Relaxed structures: Cu2SnCl6

Sheets with different numbers of (0001) layers were taken from layered Cu2SnCl6, stacked as in the bulk. Indices refer to the conventional cell of the ordered crystal (R3). Each sheet stands free in vacuum, and its atoms and in-plane lattice relaxed.

Cu2SnCl6 (R3), relaxed in HSE06+D3 (VASP):
{"group": "R3", "cell": {"a": 6.413, "c": 18.357}, "sites": [["Cl", "9b", 0.027, 0.3515, 0.187], ["Cl", "9b", 0.0273, 0.6732, 0.3445], ["Cu", "3a", 0, 0, 0.0071], ["Cu", "3a", 0, 0, 0.8556], ["Sn", "3a", 0, 0, 0.5986]]}

Cu2SnCl6 (R3), relaxed in rVV10 (our DFT code):
{"group": "R3", "cell": {"a": 6.426, "c": 17.786}, "sites": [["Cl", "9b", 0.0172, 0.3349, 0.1825], ["Cl", "9b", 0.0185, 0.6789, 0.3489], ["Cu", "3a", 0, 0, 0.0104], ["Cu", "3a", 0, 0, 0.8528], ["Sn", "3a", 0, 0, 0.5982]]}

A sheet of Cu2SnCl6 (R3), 1 layer, relaxed in HSE06+D3 (VASP):
9
Lattice="6.4207 0 0 -3.2103 5.5605 0 0 0 15.9581" pbc="T T F"
Cl 2.248 0.116 6.528
Cl 5.196 1.889 6.528
Cl 2.187 3.555 6.528
Cu 0 0 6.627
Sn 3.21 1.853 7.984
Cu 0 0 9.341
Cl 4.172 0.116 9.44
Cl 1.225 1.889 9.44
Cl 4.234 3.555 9.44

A sheet of Cu2SnCl6 (R3), 1 layer, relaxed in rVV10 (our DFT code):
9
Lattice="6.4292 0 0 -3.2146 5.5678 0 0 0 15.9581" pbc="T T F"
Cl 2.24 0.037 6.492
Cl 5.277 1.921 6.492
Cl 2.127 3.61 6.492
Cu 0 0 6.63
Sn 3.215 1.856 7.984
Cu 0 0 9.339
Cl 4.19 0.037 9.476
Cl 1.152 1.921 9.476
Cl 4.302 3.61 9.476

A sheet of Cu2SnCl6 (R3), 1 layer, relaxed in r2SCAN+D3(BJ) (our DFT code):
9
Lattice="6.3631 0 0 -3.1815 5.5106 0 0 0 15.9581" pbc="T T F"
Cl 2.214 0.075 6.528
Cl 5.192 1.88 6.528
Cl 2.14 3.556 6.528
Cu 0 0 6.689
Sn 3.182 1.837 7.984
Cu 0 0 9.279
Cl 4.15 0.075 9.44
Cl 1.171 1.88 9.44
Cl 4.224 3.556 9.44

A sheet of Cu2SnCl6 (R3), 2 layers, relaxed in HSE06+D3 (VASP):
18
Lattice="6.4157 0 0 -3.2078 5.5561 0 0 0 21.8847" pbc="T T F"
Cl 2.245 0.115 6.42
Cl 5.193 1.887 6.42
Cl 2.185 3.554 6.42
Cu 0 0 6.552
Sn 3.208 1.852 7.868
Cu 0 0 9.301
Cl 4.162 0.107 9.319
Cl 1.219 1.898 9.319
Cl 4.242 3.551 9.319
Cl 1.982 0.038 12.569
Cl 5.392 1.698 12.569
Cu 0 3.704 12.601
Cl 2.249 3.82 12.569
Sn 0 0 14.029
Cu 0 3.704 15.349
Cl 4.429 0.037 15.476
Cl 1.025 1.702 15.476
Cl 4.169 3.817 15.476

A sheet of Cu2SnCl6 (R3), 2 layers, relaxed in rVV10 (our DFT code):
18
Lattice="6.4276 0 0 -3.2138 5.5664 0 0 0 21.8847" pbc="T T F"
Cl 2.235 0.035 6.485
Cl 5.279 1.918 6.485
Cl 2.127 3.613 6.485
Cu 0 0 6.661
Sn 3.214 1.855 7.967
Cu 0 0 9.415
Cl 4.178 0.017 9.452
Cl 1.14 1.94 9.452
Cl 4.324 3.609 9.452
Cl 2.059 0.069 12.434
Cl 5.338 1.748 12.434
Cl 2.244 3.749 12.434
Cu 0 3.711 12.485
Sn 0 0 13.937
Cu 0 3.711 15.238
Cl 4.358 0.067 15.412
Cl 1.093 1.759 15.412
Cl 4.19 3.741 15.412

A sheet of Cu2SnCl6 (R3), 2 layers, relaxed in r2SCAN+D3(BJ) (our DFT code):
18
Lattice="6.3589 0 0 -3.1794 5.5069 0 0 0 21.8847" pbc="T T F"
Cl 2.208 0.074 6.546
Cl 5.191 1.875 6.546
Cl 2.14 3.558 6.546
Cu 0 0 6.766
Sn 3.179 1.836 7.989
Cu 0 0 9.395
Cl 4.135 0.056 9.44
Cl 1.161 1.898 9.44
Cl 4.243 3.553 9.44
Cl 2.004 0.045 12.445
Cl 5.318 1.713 12.445
Cl 2.217 3.749 12.445
Cu 0 3.671 12.511
Sn 0 0 13.913
Cu 0 3.671 15.136
Cl 4.344 0.044 15.351
Cl 1.046 1.723 15.351
Cl 4.149 3.74 15.351

A sheet of Cu2SnCl6 (R3), 4 layers, relaxed in HSE06+D3 (VASP):
36
Lattice="6.4135 0 0 -3.2068 5.5543 0 0 0 33.738" pbc="T T F"
Cl 2.245 0.114 6.186
Cl 5.192 1.887 6.186
Cl 2.183 3.553 6.186
Cu 0 0 6.309
Sn 3.207 1.851 7.635
Cu 0 0 9.064
Cl 4.161 0.106 9.087
Cl 1.218 1.897 9.087
Cl 4.241 3.551 9.087
Cl 1.984 0.037 12.35
Cl 5.389 1.699 12.35
Cl 2.247 3.818 12.35
Cu 0 3.703 12.415
Sn 0 0 13.802
Cl 4.422 0.047 15.245
Cl 1.036 1.701 15.245
Cu 0 3.703 15.194
Cl 4.162 3.807 15.245
Cl -0.96 1.966 18.497
Cl 1.984 3.74 18.497
Cl -1.024 5.402 18.497
Cu 3.207 1.851 18.565
Sn 0 3.703 19.949
Cu 3.207 1.851 21.343
Cl 0.955 1.955 21.392
Cl -1.991 3.749 21.392
Cl 1.036 5.404 21.392
Cu 0 0 24.695
Cl 2.249 0.115 24.657
Cl 5.189 1.89 24.657
Cl 2.182 3.549 24.657
Sn 3.207 1.851 26.116
Cu 0 0 27.444
Cl 4.167 0.112 27.564
Cl 1.22 1.889 27.564
Cl 4.233 3.553 27.564

A sheet of Cu2SnCl6 (R3), 4 layers, relaxed in rVV10 (our DFT code):
36
Lattice="6.4292 0 0 -3.2146 5.5678 0 0 0 33.738" pbc="T T F"
Cl 2.236 0.036 6.491
Cl 5.28 1.918 6.491
Cl 2.128 3.613 6.491
Cu 0 0 6.668
Sn 3.215 1.856 7.972
Cu 0 0 9.415
Cl 4.179 0.019 9.457
Cl 1.141 1.94 9.457
Cl 4.324 3.61 9.457
Cl 2.062 0.066 12.43
Cl 5.341 1.752 12.43
Cl 2.241 3.749 12.43
Cu 0 3.712 12.519
Sn 0 0 13.922
Cu 0 3.712 15.312
Cl 4.349 0.085 15.387
Cl 1.114 1.759 15.387
Cl 4.181 3.723 15.387
Cl -0.973 1.892 18.355
Cu 3.215 1.856 18.445
Cl 2.063 3.779 18.355
Cl -1.089 5.465 18.355
Sn 0 3.712 19.845
Cu 3.215 1.856 21.239
Cl 0.966 1.867 21.31
Cl -2.081 3.797 21.31
Cl 1.114 5.471 21.31
Cu 0 0 24.337
Cl 2.245 0.038 24.284
Cl 5.274 1.925 24.284
Cl 2.125 3.605 24.284
Sn 3.215 1.856 25.786
Cu 0 0 27.085
Cl 4.192 0.031 27.26
Cl 1.145 1.922 27.26
Cl 4.307 3.615 27.26

A sheet of Cu2SnCl6 (R3), 4 layers, relaxed in r2SCAN+D3(BJ) (our DFT code):
36
Lattice="6.3548 0 0 -3.1774 5.5034 0 0 0 33.738" pbc="T T F"
Cl 2.208 0.072 6.551
Cl 5.188 1.876 6.551
Cl 2.136 3.555 6.551
Cu 0 0 6.768
Sn 3.177 1.834 7.996
Cu 0 0 9.394
Cl 4.132 0.056 9.448
Cl 1.16 1.897 9.448
Cl 4.24 3.55 9.448
Cl 2.005 0.043 12.467
Cl 5.314 1.715 12.467
Cl 2.212 3.745 12.467
Cu 0 3.669 12.59
Sn 0 0 13.924
Cu 0 3.669 15.254
Cl 4.333 0.063 15.359
Cl 1.066 1.72 15.359
Cl 4.134 3.721 15.359
Cl -0.965 1.91 18.382
Cl 2.006 3.712 18.382
Cl -1.041 5.385 18.382
Cu 3.177 1.834 18.511
Sn 0 3.669 19.837
Cu 3.177 1.834 21.176
Cl 0.956 1.886 21.273
Cl -2.023 3.733 21.273
Cl 1.066 5.389 21.273
Cl 2.216 0.075 24.291
Cl 5.181 1.882 24.291
Cl 2.134 3.546 24.291
Cu 0 0 24.363
Sn 3.177 1.834 25.758
Cu 0 0 26.986
Cl 4.145 0.068 27.198
Cl 1.163 1.88 27.198
Cl 4.224 3.556 27.198
